Relaxed structures: Pm-3m SrTiO3(110) on Pna21 MgSiN2(100)

3 cells of SrTiO3(110) on 2 of MgSiN2(100), with [1-11] along [010]; the film is strained by +4.1% and −4.6% in the plane and +0.4% along its normal. The learned potential PET-MAD placed the film on the substrate, for up to three pairs of terminations. DFT then relaxed up to 6 Å on each side of the interface, with the rest of the substrate held and the rest of the film rigid, and the same atoms of each slab alone.

The interface (28 Mg, 56 N, 63 O, 28 Si, 21 Sr and 21 Ti atoms), relaxed in r2SCAN+rVV10:
217
Lattice="0 6.4453 0 -9.9478 0 0 0 0 50.4" pbc="T T F"
N -9.553 5.487 6.654
N -4.579 5.487 6.654
Mg -7.543 5.611 6.701
Mg -2.569 5.611 6.701
N -9.253 2.598 7.002
N -4.279 2.598 7.002
Si -7.636 2.469 7.216
Si -2.662 2.469 7.216
N -6.752 3.856 7.446
N -1.778 3.856 7.446
Si -4.991 4.114 7.508
Si -0.017 4.114 7.508
Mg -4.978 0.757 7.553
Mg -0.004 0.757 7.553
N -7.063 0.973 7.752
N -2.089 0.973 7.752
N -9.584 4.202 9.275
N -4.61 4.202 9.275
Si -7.539 0.785 9.481
Si -2.565 0.785 9.481
Mg -7.463 4.057 9.451
Mg -2.489 4.057 9.451
N -9.252 0.611 9.567
N -4.278 0.611 9.567
N -6.755 5.838 10.096
N -1.781 5.838 10.096
Si -5.024 5.625 10.19
Si -0.05 5.625 10.19
Mg -4.976 2.423 10.254
Mg -0.002 2.423 10.254
N -7.082 2.216 10.386
N -2.108 2.216 10.386
N -9.565 5.444 11.882
N -4.591 5.444 11.882
Mg -7.463 5.654 12.014
Mg -2.489 5.654 12.014
Si -7.525 2.414 12.085
Si -2.551 2.414 12.085
N -9.254 2.606 12.198
N -4.28 2.606 12.198
N -6.767 3.839 12.712
N -1.793 3.839 12.712
Si -5.038 4.031 12.825
Si -0.065 4.031 12.825
Mg -4.976 0.792 12.896
Mg -0.003 0.792 12.896
N -7.078 1.001 13.028
N -2.104 1.001 13.028
N -9.565 4.224 14.512
N -4.591 4.224 14.512
Mg -7.463 4.014 14.644
Mg -2.489 4.014 14.644
Si -7.525 0.809 14.715
Si -2.551 0.809 14.715
N -9.254 0.616 14.828
N -4.28 0.616 14.828
N -6.767 5.829 15.342
N -1.793 5.829 15.342
Mg -4.976 2.431 15.526
Mg -0.003 2.431 15.526
Si -5.038 5.637 15.455
Si -0.065 5.637 15.455
N -7.078 2.221 15.658
N -2.104 2.221 15.658
N -9.565 5.444 17.143
N -4.591 5.444 17.143
Si -7.525 2.414 17.346
Si -2.551 2.414 17.346
Mg -7.463 5.654 17.274
Mg -2.489 5.654 17.274
N -9.254 2.606 17.459
N -4.28 2.606 17.459
N -6.767 3.839 17.973
N -1.793 3.839 17.973
Si -5.038 4.031 18.085
Si -0.065 4.031 18.085
Mg -4.976 0.792 18.157
Mg -0.003 0.792 18.157
N -7.078 1.001 18.289
N -2.104 1.001 18.289
N -9.559 4.214 19.763
N -4.593 4.224 19.784
Mg -7.451 3.989 19.919
Mg -2.484 3.994 19.947
Si -7.521 0.805 19.984
Si -2.551 0.794 19.978
N -9.253 0.621 20.072
N -4.283 0.618 20.067
N -6.771 5.818 20.591
N -1.793 5.822 20.616
Si -0.065 5.636 20.671
Si -5.043 5.657 20.7
Mg -4.952 2.42 20.794
Mg -0.022 2.419 20.759
N -2.112 2.173 20.942
N -7.064 2.19 20.976
N -9.504 5.43 22.328
N -4.621 5.527 22.404
Mg -7.428 5.623 22.533
Mg -2.524 5.68 22.611
Si -7.515 2.388 22.687
Si -2.517 2.377 22.68
N -9.251 2.565 22.718
N -4.257 2.641 22.734
N -1.782 3.85 23.092
Si -0.116 4.021 23.168
Mg -0.052 0.739 23.251
N -6.741 3.827 23.268
Si -5.044 4.074 23.258
Mg -5.015 0.934 23.493
N -7.097 0.908 23.663
N -2.088 0.996 23.72
O -9.745 4.412 24.746
O -4.643 4.508 24.841
O -8.274 2.514 25.386
Ti -7.33 1.148 25.615
O -5.145 1.845 25.571
Sr -7.13 4.437 25.841
O -8.874 0.05 25.99
Sr -0.626 2.169 26.058
Ti -3.927 3.196 26.111
O -2.166 4.261 26.194
Ti -0.457 5.234 26.233
Sr -3.665 6.353 26.219
O -1.346 0.027 27.349
O -2.98 2.071 27.335
O -6.161 6.325 27.278
O -4.811 4.023 27.433
O -9.553 4.269 27.472
O -7.784 1.997 27.762
Ti -2.118 1.062 28.842
O -0.529 2.122 28.797
Ti -8.666 3.119 28.839
Ti -5.533 5.393 28.759
O -3.795 6.326 28.766
Sr -5.486 2.095 28.874
Sr -2.162 4.249 28.921
O -7.169 4.316 28.917
Sr -8.764 6.399 28.85
O -6.319 0.018 30.139
O -3.026 2.093 30.163
O -9.702 4.268 30.231
O -4.637 4.258 30.217
O -1.346 6.426 30.185
O -8.031 2.163 30.355
Ti -7.138 1.03 31.6
O -5.48 2.105 31.6
Sr -0.506 2.105 31.6
Ti -3.822 3.179 31.6
Sr -7.138 4.253 31.6
O -2.164 4.253 31.6
Ti -0.506 5.327 31.6
O -8.796 6.402 31.6
Sr -3.822 6.402 31.6
O -7.967 2.105 32.984
O -2.993 2.105 32.984
O -9.625 4.253 32.984
O -4.651 4.253 32.984
O -6.309 6.402 32.984
O -1.335 6.402 32.984
Ti -2.164 1.03 34.369
Sr -5.48 2.105 34.369
O -0.506 2.105 34.369
Ti -8.796 3.179 34.369
O -7.138 4.253 34.369
Sr -2.164 4.253 34.369
Ti -5.48 5.327 34.369
Sr -8.796 6.402 34.369
O -3.822 6.402 34.369
O -7.967 2.105 35.754
O -2.993 2.105 35.754
O -9.625 4.253 35.754
O -4.651 4.253 35.754
O -6.309 6.402 35.754
O -1.335 6.402 35.754
Ti -7.138 1.03 37.139
O -5.48 2.105 37.139
Sr -0.506 2.105 37.139
Ti -3.822 3.179 37.139
Sr -7.138 4.253 37.139
O -2.164 4.253 37.139
Ti -0.506 5.327 37.139
O -8.796 6.402 37.139
Sr -3.822 6.402 37.139
O -7.967 2.105 38.524
O -2.993 2.105 38.524
O -9.625 4.253 38.524
O -4.651 4.253 38.524
O -6.309 6.402 38.524
O -1.335 6.402 38.524
Ti -2.245 1.038 39.925
Sr -5.553 2.089 39.86
O -0.478 2.101 39.916
Ti -8.877 3.186 39.925
O -7.109 4.25 39.916
Sr -2.237 4.238 39.86
Ti -5.561 5.334 39.925
Sr -8.869 6.386 39.86
O -3.793 6.398 39.916
O -7.862 1.941 41.134
O -4.546 4.089 41.134
O -1.23 6.238 41.134
O -2.81 1.991 41.427
O -9.442 4.139 41.427
O -6.126 6.288 41.427
Ti -7.331 1.167 42.681
Sr -0.484 2.145 42.655
Ti -4.015 3.316 42.681
Sr -7.116 4.293 42.655
Ti -0.699 5.464 42.681
Sr -3.8 6.441 42.655
O -5.352 1.973 42.81
O -2.037 4.122 42.81
O -8.668 6.27 42.81
O -1.435 0.194 43.739
O -8.067 2.342 43.739
O -4.751 4.49 43.739

The strained slab of Pm-3m SrTiO3(110) alone (63 O, 21 Sr and 21 Ti atoms), relaxed in r2SCAN+rVV10:
105
Lattice="0 6.4453 0 -9.9478 0 0 0 0 32" pbc="T T F"
O -1.414 0.144 6.649
O -8.045 2.292 6.649
O -4.73 4.441 6.649
O -5.336 1.935 7.588
O -2.02 4.084 7.588
O -8.652 6.232 7.588
Ti -7.297 1.121 7.702
Sr -0.459 2.093 7.703
Ti -3.981 3.27 7.702
Sr -7.091 4.242 7.703
Ti -0.665 5.418 7.702
Sr -3.775 6.39 7.703
O -2.783 1.932 8.916
O -9.415 4.08 8.916
O -6.099 6.229 8.916
O -7.824 1.887 9.258
O -4.508 4.035 9.258
O -1.192 6.183 9.258
Ti -2.229 0.997 10.435
O -0.448 2.05 10.438
Ti -8.861 3.145 10.435
O -7.08 4.199 10.438
Ti -5.545 5.294 10.435
O -3.764 6.347 10.438
Sr -5.524 2.05 10.502
Sr -2.208 4.199 10.502
Sr -8.84 6.347 10.502
O -3.009 2.093 11.78
O -9.641 4.241 11.78
O -6.325 6.39 11.78
O -7.959 2.113 11.896
O -4.643 4.261 11.896
O -1.327 6.41 11.896
Ti -7.147 1.009 13.221
O -5.489 2.083 13.221
Sr -0.515 2.083 13.221
Ti -3.831 3.157 13.221
Sr -7.147 4.231 13.221
O -2.173 4.231 13.221
Ti -0.515 5.306 13.221
O -8.805 6.38 13.221
Sr -3.831 6.38 13.221
O -7.976 2.083 14.606
O -3.002 2.083 14.606
O -9.634 4.231 14.606
O -4.66 4.231 14.606
O -6.318 6.38 14.606
O -1.344 6.38 14.606
Ti -2.173 1.009 15.991
Sr -5.489 2.083 15.991
O -0.515 2.083 15.991
Ti -8.805 3.157 15.991
O -7.147 4.231 15.991
Sr -2.173 4.231 15.991
Ti -5.489 5.306 15.991
Sr -8.805 6.38 15.991
O -3.831 6.38 15.991
O -7.976 2.083 17.376
O -3.002 2.083 17.376
O -9.634 4.231 17.376
O -4.66 4.231 17.376
O -6.318 6.38 17.376
O -1.344 6.38 17.376
Ti -7.147 1.009 18.761
O -5.489 2.083 18.761
Sr -0.515 2.083 18.761
Ti -3.831 3.157 18.761
Sr -7.147 4.231 18.761
O -2.173 4.231 18.761
Ti -0.515 5.306 18.761
O -8.805 6.38 18.761
Sr -3.831 6.38 18.761
O -7.976 2.083 20.145
O -3.002 2.083 20.145
O -9.634 4.231 20.145
O -4.66 4.231 20.145
O -6.318 6.38 20.145
O -1.344 6.38 20.145
Ti -2.254 1.016 21.546
Sr -5.562 2.068 21.482
O -0.487 2.079 21.538
Ti -8.886 3.164 21.546
O -7.118 4.228 21.538
Sr -2.246 4.216 21.482
Ti -5.57 5.313 21.546
Sr -8.878 6.365 21.482
O -3.802 6.376 21.538
O -7.871 1.919 22.755
O -4.555 4.068 22.755
O -1.239 6.216 22.755
O -2.819 1.969 23.048
O -9.451 4.118 23.048
O -6.135 6.266 23.048
Ti -7.34 1.146 24.302
Sr -0.493 2.123 24.277
Ti -4.024 3.294 24.302
Sr -7.125 4.271 24.277
Ti -0.708 5.443 24.302
Sr -3.809 6.42 24.277
O -5.361 1.952 24.432
O -2.046 4.1 24.432
O -8.677 6.248 24.432
O -1.444 0.172 25.36
O -8.076 2.32 25.36
O -4.76 4.469 25.36
